Relaxed structures from a DFT study of one Ti atom on free-standing monolayer 1H-WSe2 with O in place of one Se of the upper face

They can include metastable forms and reference structures, such as a clean host or a free molecule. Learned potentials proposed many of the starting structures, and made any amorphous part.

A slab (OSe53TiW27), relaxed in r2SCAN+rVV10:
82
Lattice="14.8463 8.5715 0 -14.8463 8.5715 0 0 0 17" pbc="T T F"
Se -1.749 14.237 6.535
Se 1.722 14.236 6.534
Se -1.668 2.852 6.631
Se 1.642 2.852 6.631
Se -9.905 5.724 6.635
Se -6.623 5.709 6.635
Se -3.327 5.714 6.613
Se -0.013 5.722 6.598
Se 3.301 5.713 6.615
Se 6.597 5.71 6.636
Se 9.879 5.725 6.637
Se -4.994 8.565 6.618
Se -1.678 8.564 6.593
Se 1.651 8.563 6.593
Se 4.967 8.565 6.619
Se -9.913 11.415 6.648
Se -6.624 11.427 6.634
Se -3.337 11.409 6.603
Se -0.014 11.4 6.561
Se 3.309 11.408 6.603
Se 6.597 11.425 6.633
Se 9.886 11.413 6.647
Se -11.616 8.598 6.674
Se -8.296 8.578 6.651
Se 8.269 8.577 6.651
Se 11.59 8.599 6.674
Se -0.014 17.075 6.683
W -1.646 12.351 8.232
W 1.619 12.35 8.233
W -0.012 15.019 8.152
W -1.592 1.011 8.339
W 1.564 1.01 8.339
W -3.315 3.826 8.295
W -0.013 3.837 8.282
W 3.287 3.826 8.297
W 6.583 3.808 8.307
W -8.264 6.67 8.308
W -4.971 6.668 8.289
W -1.667 6.671 8.266
W 1.64 6.671 8.267
W 4.944 6.668 8.29
W 8.238 6.67 8.31
W -9.946 9.521 8.327
W -6.627 9.524 8.302
W -3.326 9.508 8.268
W -0.014 9.515 8.25
W 3.299 9.508 8.269
W 6.601 9.523 8.302
W 9.92 9.52 8.328
W -4.965 12.379 8.289
W 4.938 12.379 8.288
W 8.237 12.379 8.306
W -3.303 15.234 8.298
W 3.277 15.231 8.296
O -0.014 0.658 9.676
Se -3.312 5.736 9.95
Se -0.014 5.742 9.94
Se -1.662 8.573 9.926
Se 1.635 8.573 9.927
Se -3.296 11.414 9.923
Se -0.014 11.405 9.919
Se 3.269 11.414 9.923
Se -4.951 2.865 9.975
Se -1.664 2.928 9.972
Se 1.636 2.925 9.973
Se 4.924 2.864 9.976
Se -6.609 5.716 9.968
Se 3.284 5.736 9.951
Se 6.582 5.716 9.969
Se 9.886 5.709 9.962
Se -11.656 8.567 9.993
Se -8.279 8.573 9.978
Se -4.966 8.572 9.954
Se 4.939 8.572 9.955
Se 8.252 8.573 9.979
Se 11.631 8.568 9.996
Se -6.607 11.429 9.966
Se 6.58 11.429 9.966
Se -1.685 14.251 9.958
Se 1.659 14.252 9.96
Se 4.934 14.28 9.961
Ti -0.016 16.162 10.466

A slab (OSe53TiW27, net moment 2 μB), relaxed in r2SCAN+rVV10:
82
Lattice="14.8463 8.5715 0 -14.8463 8.5715 0 0 0 17" pbc="T T F"
Se -0.001 0 6.208
Se -1.665 2.857 6.362
Se 1.663 2.857 6.362
Se -6.603 5.714 6.424
Se -3.306 5.71 6.416
Se -0.001 5.719 6.396
Se 3.304 5.71 6.416
Se 6.601 5.715 6.424
Se -11.544 8.581 6.367
Se -8.253 8.573 6.423
Se -4.953 8.568 6.428
Se -1.655 8.565 6.423
Se 1.653 8.565 6.423
Se 4.95 8.569 6.428
Se 8.251 8.574 6.423
Se 11.541 8.581 6.366
Se -9.891 11.43 6.41
Se -6.598 11.426 6.426
Se -3.296 11.423 6.422
Se -0.001 11.402 6.403
Se 3.293 11.424 6.423
Se 6.595 11.426 6.427
Se 9.889 11.43 6.411
Se -4.948 14.283 6.411
Se -1.638 14.271 6.4
Se 1.635 14.271 6.401
Se 4.945 14.283 6.412
W -1.592 0.925 7.972
W 1.59 0.925 7.972
W -0.001 3.787 8.033
W -0.002 15.349 7.994
W -6.598 3.808 8.087
W -3.29 3.789 8.065
W 3.289 3.789 8.065
W 6.596 3.808 8.087
W -11.56 6.694 8.054
W -8.26 6.667 8.084
W -4.95 6.66 8.089
W -1.649 6.65 8.077
W 1.646 6.651 8.077
W 4.948 6.66 8.089
W 8.258 6.667 8.084
W 11.557 6.694 8.053
W -9.926 9.526 8.068
W -6.604 9.522 8.091
W -3.301 9.521 8.091
W -0.001 9.515 8.087
W 3.299 9.522 8.091
W 6.602 9.522 8.092
W 9.925 9.526 8.069
W -4.943 12.383 8.086
W -1.622 12.357 8.071
W 1.619 12.358 8.072
W 4.941 12.383 8.086
O -0.001 0.058 9.044
Se -4.934 2.85 9.742
Se -1.609 2.783 9.696
Se 1.607 2.783 9.696
Se 4.932 2.85 9.741
Se -9.924 5.729 9.737
Se -3.291 5.688 9.742
Se -0.001 5.674 9.728
Se 3.289 5.688 9.742
Se 9.922 5.728 9.737
Se -11.644 8.584 9.72
Se -8.277 8.575 9.745
Se -1.651 8.552 9.748
Se 1.648 8.552 9.749
Se 8.275 8.575 9.745
Se 11.643 8.583 9.72
Se -3.287 11.437 9.748
Se 3.285 11.438 9.748
Se -1.626 14.343 9.723
Se 1.622 14.345 9.724
Se -6.606 5.714 9.751
Se 6.604 5.714 9.751
Se -4.952 8.566 9.756
Se 4.95 8.566 9.756
Se -6.598 11.43 9.752
Se -0.001 11.415 9.761
Se 6.596 11.43 9.752
Ti -0.006 16.184 10.792

A slab (OSe53TiW27, net moment 2 μB), relaxed in r2SCAN+rVV10:
82
Lattice="14.8463 8.5715 0 -14.8463 8.5715 0 0 0 17" pbc="T T F"
Se -0.012 0.016 6.208
Se -4.967 2.879 6.406
Se -1.673 2.872 6.364
Se 1.656 2.868 6.4
Se 4.958 2.886 6.402
Se -9.91 5.734 6.408
Se -6.61 5.734 6.422
Se -3.312 5.726 6.419
Se -0.009 5.728 6.409
Se 3.292 5.727 6.42
Se 6.588 5.737 6.42
Se 9.881 5.728 6.393
Se -11.554 8.606 6.4
Se -8.26 8.595 6.42
Se -4.959 8.587 6.425
Se -1.661 8.584 6.42
Se 1.64 8.587 6.423
Se 4.936 8.591 6.424
Se 8.236 8.595 6.411
Se 11.528 8.6 6.359
Se -6.604 11.444 6.42
Se -3.305 11.442 6.413
Se -0.011 11.438 6.407
Se 3.282 11.447 6.419
Se 6.583 11.448 6.42
Se -1.654 14.29 6.359
Se 1.631 14.293 6.364
W -1.609 0.932 7.97
W 1.541 0.913 7.995
W 11.554 6.694 8.03
W -0.018 15.318 7.97
W -6.61 3.825 8.082
W -3.3 3.8 8.065
W -0.032 3.801 8.052
W 3.32 3.812 8.07
W 6.593 3.83 8.084
W -8.266 6.688 8.083
W -4.959 6.68 8.088
W -1.657 6.673 8.08
W 1.638 6.676 8.083
W 4.937 6.685 8.088
W 8.25 6.689 8.073
W -6.609 9.54 8.088
W -3.306 9.542 8.085
W -0.013 9.541 8.083
W 3.285 9.544 8.088
W 6.591 9.544 8.085
W 9.907 9.541 8.061
W -9.905 9.577 8.07
W -4.949 12.407 8.073
W -1.65 12.416 8.062
W 1.621 12.421 8.065
W 4.93 12.406 8.08
W 3.256 15.25 8.052
O 14.782 8.559 9.042
Se -1.626 2.784 9.717
Se 1.597 2.822 9.724
Se -4.948 2.863 9.737
Se -9.935 5.744 9.734
Se -6.614 5.73 9.748
Se -3.302 5.705 9.741
Se -0.013 5.701 9.734
Se 3.285 5.715 9.745
Se 6.602 5.74 9.745
Se 9.918 5.75 9.724
Se -11.623 8.579 9.725
Se -8.275 8.594 9.745
Se -1.659 8.582 9.748
Se 1.636 8.585 9.749
Se 8.262 8.593 9.737
Se 11.617 8.589 9.692
Se -6.595 11.454 9.745
Se -3.294 11.466 9.738
Se -0.015 11.462 9.738
Se 3.269 11.467 9.741
Se 6.582 11.451 9.747
Se -1.619 14.375 9.694
Se 1.578 14.379 9.718
Se 4.948 2.88 9.759
Se -4.956 8.588 9.752
Se 4.939 8.592 9.752
Ti 0.81 0.497 10.792

A slab (OSe53TiW27, net moment 2 μB), relaxed in r2SCAN+rVV10:
82
Lattice="14.8463 8.5715 0 -14.8463 8.5715 0 0 0 17" pbc="T T F"
Ti 0.021 15.091 5.938
Se -0.022 0.076 7.353
Se -11.537 8.597 7.64
Se 1.727 14.218 7.586
Se -1.689 14.262 7.636
Se -4.964 2.867 7.714
Se -1.674 2.861 7.666
Se 1.663 2.858 7.662
Se 4.958 2.867 7.707
Se -9.873 5.713 7.693
Se -6.595 5.716 7.728
Se -3.305 5.712 7.723
Se -0.003 5.718 7.701
Se 3.3 5.712 7.72
Se 6.593 5.718 7.727
Se 9.878 5.721 7.697
Se -8.245 8.576 7.717
Se -4.951 8.567 7.732
Se -1.655 8.562 7.723
Se 1.652 8.561 7.723
Se 4.95 8.566 7.735
Se 8.242 8.578 7.723
Se 11.533 8.606 7.653
Se -6.599 11.429 7.724
Se -3.304 11.416 7.708
Se 0.001 11.402 7.678
Se 3.308 11.408 7.709
Se 6.597 11.426 7.727
W -13.291 9.457 9.242
W 0.015 15.355 9.183
W -0.005 3.783 9.33
W -11.557 6.696 9.316
W 11.552 6.71 9.327
W 13.278 9.472 9.261
W -1.622 12.379 9.344
W 1.63 12.376 9.345
W -6.602 3.812 9.393
W -3.298 3.791 9.372
W 3.29 3.79 9.366
W 6.597 3.811 9.388
W -8.254 6.671 9.382
W -4.947 6.663 9.397
W -1.648 6.652 9.384
W 1.644 6.651 9.383
W 4.943 6.659 9.397
W 8.252 6.672 9.385
W -9.921 9.529 9.358
W -6.603 9.526 9.392
W -3.298 9.526 9.389
W -0.001 9.523 9.38
W 3.295 9.522 9.392
W 6.6 9.525 9.398
W 9.914 9.532 9.369
W -4.939 12.393 9.373
W 4.937 12.39 9.375
O -0.004 17.125 10.241
Se -1.57 14.382 10.932
Se 1.576 14.374 10.932
Se -4.938 2.849 11.048
Se -1.611 2.763 10.988
Se 1.604 2.753 10.977
Se -9.942 5.741 11.022
Se -0.001 5.665 11.032
Se 3.283 5.683 11.05
Se 9.938 5.739 11.025
Se -11.652 8.581 10.976
Se -8.281 8.579 11.043
Se -1.646 8.564 11.049
Se 11.642 8.585 10.992
Se -9.916 11.416 11.039
Se -6.588 11.439 11.049
Se -0.001 11.449 11.032
Se -3.274 11.458 11.033
Se 3.273 11.454 11.037
Se -6.609 5.719 11.058
Se -3.289 5.688 11.052
Se 6.604 5.714 11.057
Se -4.949 8.575 11.059
Se 1.641 8.562 11.05
Se 4.945 8.57 11.062
Se 8.274 8.577 11.051
Se 6.583 11.44 11.054

A slab (OSe53TiW27), relaxed in r2SCAN+rVV10:
82
Lattice="14.8463 8.5715 0 -14.8463 8.5715 0 0 0 17" pbc="T T F"
Ti 11.618 6.709 5.979
Se 0.03 0.018 7.383
Se -1.637 2.879 7.62
Se 1.684 2.866 7.624
Se 9.875 5.702 7.606
Se -11.523 8.598 7.624
Se 11.545 8.687 7.562
Se -1.551 14.227 7.562
Se 1.674 14.287 7.62
Se -4.952 2.886 7.67
Se 4.974 2.873 7.666
Se -9.872 5.722 7.664
Se -6.585 5.729 7.691
Se -3.285 5.721 7.683
Se 0.019 5.734 7.664
Se 3.315 5.724 7.679
Se 6.604 5.733 7.677
Se -8.233 8.581 7.679
Se -4.933 8.572 7.694
Se -1.633 8.571 7.69
Se 1.669 8.577 7.691
Se 4.957 8.586 7.694
Se 8.247 8.602 7.653
Se -6.58 11.425 7.677
Se -3.274 11.413 7.653
Se 0.023 11.412 7.67
Se 3.312 11.438 7.682
Se 6.606 11.445 7.69
W -1.52 0.907 9.197
W 1.568 0.906 9.213
W 11.601 6.698 9.222
W 0.025 15.374 9.197
W -3.275 3.795 9.325
W 0.022 3.799 9.294
W 3.312 3.8 9.326
W 6.62 3.823 9.336
W -11.546 6.692 9.294
W -8.244 6.681 9.348
W -1.63 6.66 9.348
W 1.664 6.664 9.348
W 8.267 6.711 9.325
W -9.9 9.54 9.326
W 9.902 9.541 9.323
W -4.902 12.376 9.325
W -1.633 12.377 9.323
W 1.649 12.41 9.324
W 4.952 12.403 9.348
W -6.587 3.824 9.354
W -4.93 6.667 9.359
W 4.959 6.673 9.352
W -6.588 9.531 9.352
W -3.279 9.534 9.352
W 0.018 9.527 9.354
W 3.308 9.541 9.358
W 6.617 9.537 9.352
O 0.018 0.011 10.236
Se -1.588 2.763 10.938
Se 1.628 2.772 10.944
Se 9.975 5.76 10.934
Se -11.632 8.596 10.944
Se 11.66 8.576 10.902
Se -1.59 14.382 10.901
Se 1.598 14.387 10.938
Se -4.919 2.854 11.002
Se 4.958 2.863 10.997
Se -9.921 5.749 10.997
Se -6.593 5.727 11.021
Se -3.271 5.688 11.01
Se 0.018 5.678 10.997
Se 3.308 5.695 11.009
Se 6.635 5.731 11
Se -8.261 8.59 11.009
Se -4.933 8.58 11.019
Se -1.633 8.569 11.017
Se 1.663 8.571 11.021
Se 4.964 8.582 11.019
Se 8.285 8.584 11.009
Se 6.604 11.445 11.017
Se -6.566 11.452 11
Se -3.27 11.455 11.009
Se 0.011 11.458 11.002
Se 3.29 11.467 11.01

A slab (OSe53TiW27, net moment 2 μB), relaxed in r2SCAN+rVV10:
82
Lattice="14.8463 8.5715 0 -14.8463 8.5715 0 0 0 17" pbc="T T F"
Ti -0.003 2.169 5.758
Se -0.001 0.026 7.629
Se -1.639 2.831 7.866
Se 1.637 2.831 7.866
Se -4.956 2.86 7.896
Se 4.954 2.86 7.896
Se -6.601 5.714 7.91
Se -3.302 5.709 7.905
Se -0.001 5.708 7.886
Se 3.3 5.709 7.904
Se 6.599 5.714 7.91
Se -11.554 8.583 7.856
Se -8.255 8.573 7.906
Se -4.95 8.569 7.916
Se -1.652 8.563 7.914
Se 1.65 8.563 7.914
Se 4.948 8.569 7.916
Se 8.253 8.573 7.906
Se 11.552 8.583 7.856
Se -6.597 11.424 7.91
Se -3.295 11.425 7.905
Se -0.001 11.415 7.898
Se 3.293 11.425 7.905
Se 6.594 11.424 7.91
Se -4.95 14.281 7.889
Se -1.633 14.276 7.859
Se 1.631 14.276 7.859
Se 4.947 14.281 7.889
W -0.001 3.793 9.55
W -13.292 9.455 9.472
W 13.29 9.455 9.472
W -3.275 15.248 9.526
W 3.273 15.248 9.525
W -0.001 15.346 9.466
W -3.294 3.789 9.559
W 3.292 3.789 9.559
W -1.646 6.647 9.572
W 1.644 6.647 9.572
W -8.261 6.666 9.567
W -4.948 6.66 9.578
W 4.946 6.66 9.578
W 8.259 6.666 9.567
W -9.926 9.526 9.555
W -6.606 9.521 9.577
W -3.298 9.525 9.578
W -0.001 9.52 9.575
W 3.296 9.525 9.578
W 6.604 9.521 9.577
W 9.924 9.526 9.555
W -8.248 12.378 9.572
W -4.942 12.385 9.568
W -1.636 12.393 9.556
W 1.634 12.393 9.556
W 4.939 12.385 9.568
W 8.246 12.378 9.572
O -0.001 17.13 10.49
Se -4.935 2.848 11.229
Se -1.614 2.764 11.193
Se 1.612 2.764 11.192
Se 4.933 2.848 11.229
Se -6.609 5.713 11.237
Se -3.293 5.684 11.235
Se -0.001 5.679 11.235
Se 3.291 5.684 11.235
Se 6.607 5.713 11.237
Se -11.64 8.573 11.188
Se -8.28 8.573 11.231
Se -4.951 8.569 11.242
Se -1.649 8.559 11.239
Se 1.647 8.559 11.239
Se 4.949 8.569 11.242
Se 8.277 8.573 11.231
Se 11.637 8.573 11.188
Se -6.594 11.432 11.238
Se -3.284 11.447 11.233
Se -0.001 11.441 11.231
Se 3.282 11.447 11.233
Se 6.592 11.432 11.238
Se -4.914 14.302 11.217
Se 4.912 14.302 11.217
Se -1.593 14.36 11.183
Se 1.591 14.36 11.182

A slab (OSe53TiW27), relaxed in r2SCAN+rVV10:
82
Lattice="14.8463 8.5715 0 -14.8463 8.5715 0 0 0 17" pbc="T T F"
Se 1.653 2.958 6.535
Se -11.457 8.524 6.534
Se -4.931 2.865 6.648
Se 4.977 2.874 6.562
Se -6.586 5.708 6.634
Se -0.008 5.717 6.637
Se 3.308 5.748 6.604
Se 6.601 5.734 6.593
Se 9.894 5.713 6.599
Se -4.924 8.55 6.62
Se -8.215 8.564 6.604
Se -1.636 8.567 6.637
Se 1.649 8.586 6.634
Se 4.942 8.605 6.62
Se 8.245 8.587 6.615
Se 11.553 8.581 6.632
Se -6.58 11.423 6.593
Se -3.288 11.419 6.615
Se 0.015 11.441 6.648
Se 6.601 11.444 6.637
Se -1.639 14.287 6.632
Se 4.947 14.278 6.637
Se 0.063 0.038 6.685
Se -1.642 2.799 6.675
Se -3.284 5.685 6.652
Se 3.28 11.458 6.652
Se 1.602 14.324 6.675
W 1.845 1.064 8.154
W 3.338 3.812 8.233
W -9.877 9.557 8.233
W -6.592 3.811 8.307
W -3.276 3.783 8.328
W 0.013 3.807 8.298
W 6.61 3.817 8.251
W -11.543 6.681 8.297
W -8.241 6.668 8.289
W -4.937 6.656 8.303
W -1.647 6.666 8.31
W 1.653 6.673 8.289
W 4.959 6.689 8.269
W 8.246 6.67 8.267
W 11.526 6.655 8.283
W 13.185 9.436 8.34
W -6.574 9.523 8.269
W -3.292 9.519 8.29
W 0.004 9.53 8.307
W 3.295 9.54 8.303
W 6.597 9.533 8.29
W 9.886 9.519 8.297
W -4.948 12.379 8.268
W -1.66 12.375 8.297
W 1.638 12.416 8.328
W 4.948 12.384 8.31
W -0.082 15.274 8.34
O 14.279 8.246 9.676
Se 4.973 2.872 9.92
Se 3.324 5.71 9.924
Se 6.601 5.715 9.927
Se 9.877 5.703 9.941
Se -8.24 8.596 9.923
Se -6.597 11.432 9.928
Se -1.595 2.779 9.995
Se 1.672 2.897 9.96
Se -9.89 5.721 9.962
Se -6.597 5.721 9.967
Se -3.289 5.702 9.979
Se 0.009 5.718 9.962
Se 11.49 8.54 9.973
Se -11.501 8.572 9.96
Se -4.944 8.571 9.955
Se -1.649 8.576 9.969
Se 1.655 8.57 9.967
Se 4.95 8.577 9.955
Se 8.234 8.562 9.951
Se -3.315 11.422 9.951
Se -0.009 11.438 9.976
Se 3.293 11.446 9.979
Se 6.602 11.428 9.969
Se 9.9 11.417 9.976
Se -1.706 14.254 9.974
Se 1.609 14.374 9.995
Ti 0.853 0.492 10.466

A slab (OSe53TiW27, net moment 2 μB), relaxed in r2SCAN+rVV10:
82
Lattice="14.8463 8.5715 0 -14.8463 8.5715 0 0 0 17" pbc="T T F"
Se 14.594 8.44 6.553
Se -1.704 2.834 6.899
Se 9.803 5.674 6.936
Se 3.273 5.95 6.863
Se -8.069 8.451 6.863
Se 11.405 8.537 6.863
Se 8.18 8.559 6.947
Se -3.357 11.397 6.947
Se -0.052 11.437 6.942
Se 9.867 11.401 6.942
Se -1.763 14.201 6.863
Se 1.591 14.271 6.899
Se 4.89 2.837 7.046
Se 1.62 2.944 6.971
Se -6.561 5.656 6.964
Se -3.299 5.691 6.963
Se 6.533 5.71 6.986
Se -0.017 5.757 6.965
Se -11.499 8.523 6.971
Se -4.912 8.537 6.979
Se -1.666 8.576 6.957
Se 4.925 8.642 6.979
Se 1.605 8.654 6.963
Se -6.647 11.395 6.986
Se 6.582 11.433 6.957
Se 3.267 11.462 6.963
Se 4.965 14.271 6.965
Ti 1.052 0.622 8.422
W 13.11 9.413 8.47
W -0.151 15.239 8.47
W -3.315 3.755 8.603
W -0.1 3.821 8.596
W -8.177 6.625 8.64
W -4.932 6.623 8.64
W 11.48 6.642 8.551
W -1.665 6.681 8.628
W 8.19 6.666 8.624
W 1.637 6.77 8.64
W -3.293 9.517 8.637
W 9.845 9.491 8.599
W -0.047 9.564 8.63
W 3.258 9.581 8.64
W 6.584 9.553 8.637
W 8.247 12.341 8.63
W -4.99 12.352 8.624
W -1.716 12.373 8.599
W 1.582 12.416 8.603
W 4.941 12.382 8.628
W 3.247 15.167 8.597
W 3.152 1.834 8.669
W 6.586 3.816 8.661
W 3.228 4.304 8.664
W 4.905 6.747 8.653
W -9.517 9.236 8.664
W -6.563 9.466 8.653
O 14.57 8.426 9.547
Se -1.665 2.713 10.221
Se 11.535 8.529 10.228
Se -1.705 14.318 10.228
Se 1.505 14.366 10.221
Se 4.903 2.844 10.301
Se 1.585 2.951 10.283
Se -6.559 5.642 10.312
Se -3.283 5.655 10.289
Se -0.03 5.724 10.278
Se 6.561 5.731 10.309
Se 9.866 5.71 10.262
Se -11.51 8.49 10.284
Se -4.896 8.533 10.311
Se -1.66 8.574 10.309
Se 8.223 8.564 10.297
Se 1.595 8.663 10.312
Se 4.93 8.657 10.311
Se -6.615 11.409 10.309
Se -3.33 11.432 10.297
Se 6.584 11.44 10.309
Se 9.897 11.378 10.282
Se -0.056 11.475 10.282
Se 3.244 11.493 10.289
Se 4.93 14.276 10.278
Se 3.265 5.965 10.447
Se -8.06 8.437 10.447

A slab (OSe53TiW27, net moment 2 μB), relaxed in r2SCAN+rVV10:
82
Lattice="14.8463 8.5715 0 -14.8463 8.5715 0 0 0 17" pbc="T T F"
Se 0.002 16.519 5.705
Ti 0.002 0.847 7.395
Se -1.647 2.812 7.914
Se 1.647 2.813 7.916
Se -0.001 5.702 7.942
Se -11.603 8.57 7.934
Se 11.6 8.57 7.934
Se -1.61 14.354 7.935
Se 1.607 14.353 7.935
Se -9.912 5.722 7.953
Se -6.605 5.718 7.962
Se -3.302 5.7 7.958
Se 3.3 5.7 7.958
Se 6.603 5.718 7.962
Se 9.91 5.722 7.953
Se -8.268 8.576 7.962
Se -4.948 8.578 7.963
Se -1.65 8.576 7.96
Se 1.648 8.576 7.96
Se 4.946 8.578 7.963
Se 8.266 8.576 7.962
Se -9.889 11.422 7.952
Se -6.593 11.432 7.963
Se 6.591 11.432 7.963
Se 9.887 11.422 7.952
Se -3.282 11.454 7.959
Se -0.001 11.452 7.956
Se 3.28 11.454 7.959
W -0.001 15.495 9.517
W -6.598 3.808 9.624
W -3.298 3.773 9.614
W -0.001 3.782 9.603
W 3.297 3.774 9.614
W 6.596 3.808 9.624
W -11.574 6.694 9.605
W -8.262 6.67 9.624
W -4.947 6.663 9.623
W -1.646 6.651 9.614
W 1.644 6.651 9.614
W 4.945 6.663 9.623
W 8.26 6.67 9.624
W 11.571 6.694 9.605
W -13.303 9.404 9.612
W 13.301 9.402 9.61
W -9.935 9.526 9.621
W -6.606 9.526 9.625
W -3.295 9.539 9.624
W -0.001 9.536 9.622
W 3.292 9.539 9.624
W 6.604 9.526 9.625
W 9.933 9.526 9.621
W -4.939 12.393 9.622
W -1.63 12.427 9.619
W 1.628 12.427 9.619
W 4.936 12.393 9.622
O -0.001 0.023 10.695
Se -1.563 14.399 11.24
Se 1.561 14.399 11.24
Se -1.607 2.787 11.267
Se 1.605 2.788 11.268
Se -4.935 2.853 11.287
Se 4.934 2.853 11.287
Se -6.603 5.717 11.288
Se -3.292 5.684 11.277
Se -0.001 5.682 11.272
Se 3.29 5.684 11.278
Se 6.601 5.717 11.288
Se -11.605 8.566 11.295
Se -8.27 8.577 11.285
Se -4.946 8.575 11.286
Se -1.648 8.567 11.281
Se 1.646 8.567 11.281
Se 4.944 8.575 11.286
Se 8.268 8.577 11.285
Se 11.603 8.566 11.294
Se -6.593 11.434 11.288
Se 6.591 11.434 11.288
Se -3.278 11.46 11.286
Se -0.001 11.457 11.284
Se 3.276 11.46 11.286
Se -4.922 14.299 11.282
Se 4.919 14.299 11.282

A slab (OSe53TiW27, net moment 2 μB), relaxed in r2SCAN+rVV10:
82
Lattice="14.8463 8.5715 0 -14.8463 8.5715 0 0 0 17" pbc="T T F"
Se -0.709 0.408 6.037
Se -1.682 2.949 7.447
Se 11.451 8.553 7.447
Se 1.735 2.9 7.532
Se -11.507 8.574 7.472
Se -1.645 14.19 7.532
Se 1.667 14.25 7.472
Se -4.972 2.87 7.57
Se 4.966 2.877 7.631
Se -9.892 5.711 7.601
Se -6.602 5.72 7.604
Se -3.308 5.734 7.579
Se 0.018 5.745 7.578
Se 3.323 5.733 7.613
Se 6.595 5.71 7.612
Ti -14.088 8.134 7.581
Se -8.235 8.584 7.612
Se -4.947 8.565 7.625
Se -1.648 8.575 7.612
Se 1.658 8.572 7.617
Se 4.955 8.572 7.625
Se 8.226 8.568 7.579
Se -6.595 11.42 7.617
Se -3.304 11.398 7.613
Se -0.01 11.403 7.631
Se 3.295 11.411 7.612
Se 6.591 11.428 7.604
Se -4.967 14.254 7.578
W -1.599 0.923 8.891
W 1.871 1.093 9.238
W -3.283 3.804 9.208
W 0.021 3.778 9.168
W -11.582 6.686 9.218
W 9.91 9.512 9.208
W -0.012 14.975 9.237
W -3.262 15.235 9.168
W -6.603 3.811 9.262
W 3.304 3.844 9.29
W -8.249 6.677 9.269
W -4.946 6.65 9.276
W -1.654 6.66 9.253
W 1.667 6.667 9.275
W 4.961 6.671 9.291
W 8.251 6.673 9.253
W -9.911 9.513 9.268
W -6.594 9.523 9.289
W -3.297 9.51 9.291
W 0.006 9.505 9.288
W 3.302 9.52 9.288
W 6.614 9.529 9.276
W -8.229 12.385 9.289
W -4.941 12.366 9.275
W -1.677 12.359 9.29
W 1.652 12.397 9.267
W 4.939 12.376 9.269
O -14.762 8.522 9.53
Se -1.585 2.679 10.742
Se 11.733 8.603 10.742
Se -4.913 2.836 10.887
Se -9.93 5.733 10.903
Se -6.603 5.706 10.938
Se -3.278 5.665 10.919
Se -0.011 5.656 10.883
Se 6.626 5.724 10.947
Se 9.942 5.752 10.883
Se -1.644 8.541 10.947
Se -8.261 8.577 10.943
Se 8.301 8.577 10.919
Se -9.895 11.425 10.941
Se 0.004 11.427 10.941
Se 3.287 11.437 10.943
Se 6.603 11.436 10.938
Se 1.592 2.894 10.962
Se 3.306 5.731 10.963
Se -4.947 8.548 10.951
Se -11.573 8.56 10.953
Se 1.654 8.557 10.956
Se 4.969 8.581 10.951
Se -6.584 11.432 10.956
Se -3.31 11.414 10.963
Se -1.711 14.316 10.962
Se 1.645 14.313 10.952

A slab (OSe53TiW27), relaxed in r2SCAN+rVV10:
82
Lattice="14.8463 8.5715 0 -14.8463 8.5715 0 0 0 17" pbc="T T F"
Ti -0.003 15.175 5.912
Se 0 0.119 7.382
Se -1.669 14.243 7.647
Se 1.666 14.244 7.649
Se -4.961 2.872 7.734
Se -1.671 2.875 7.687
Se 1.669 2.875 7.688
Se 4.959 2.872 7.734
Se -9.885 5.717 7.716
Se -3.304 5.719 7.75
Se -0.001 5.726 7.732
Se 3.301 5.719 7.75
Se 9.882 5.717 7.716
Se -11.541 8.606 7.668
Se -8.245 8.581 7.741
Se 8.243 8.581 7.741
Se 11.539 8.606 7.668
Se -6.596 11.431 7.75
Se -3.298 11.418 7.743
Se -0.001 11.4 7.723
Se 3.295 11.418 7.743
Se 6.594 11.431 7.75
Se -6.596 5.722 7.751
Se 6.594 5.722 7.751
Se -4.949 8.572 7.761
Se -1.653 8.566 7.758
Se 1.651 8.566 7.758
Se 4.947 8.572 7.761
W -0.003 15.364 9.226
W -1.56 0.91 9.272
W 1.558 0.91 9.273
W -11.57 6.702 9.336
W 11.568 6.7 9.335
W -6.602 3.815 9.413
W -3.296 3.796 9.395
W -0.001 3.789 9.358
W 3.294 3.796 9.395
W 6.6 3.815 9.413
W -8.259 6.675 9.404
W -4.949 6.665 9.423
W -1.648 6.656 9.416
W 1.646 6.655 9.416
W 4.947 6.665 9.423
W 8.256 6.675 9.404
W -9.92 9.534 9.385
W -6.603 9.529 9.419
W -3.298 9.527 9.423
W -0.001 9.522 9.42
W 3.296 9.528 9.423
W 6.601 9.529 9.419
W 9.918 9.534 9.385
W -4.937 12.394 9.4
W -1.623 12.378 9.392
W 1.621 12.378 9.392
W 4.934 12.395 9.4
O -0.001 17.139 10.269
Se -1.611 2.764 11.011
Se 1.608 2.763 11.011
Se -9.949 5.747 11.042
Se 9.946 5.747 11.042
Se -11.651 8.584 11.001
Se 11.649 8.584 11
Se -1.575 14.38 10.97
Se 1.572 14.382 10.969
Se 4.935 2.849 11.066
Se -6.614 5.72 11.08
Se -3.292 5.689 11.079
Se -0.001 5.669 11.063
Se 3.29 5.689 11.079
Se 6.611 5.72 11.08
Se -8.281 8.58 11.068
Se -4.953 8.575 11.088
Se -1.649 8.564 11.086
Se 1.647 8.564 11.086
Se 4.951 8.575 11.088
Se 8.279 8.58 11.068
Se -6.587 11.443 11.076
Se -0.001 11.444 11.077
Se 6.585 11.443 11.076
Se 9.909 11.42 11.066
Se -3.28 11.458 11.071
Se 3.278 11.458 11.071
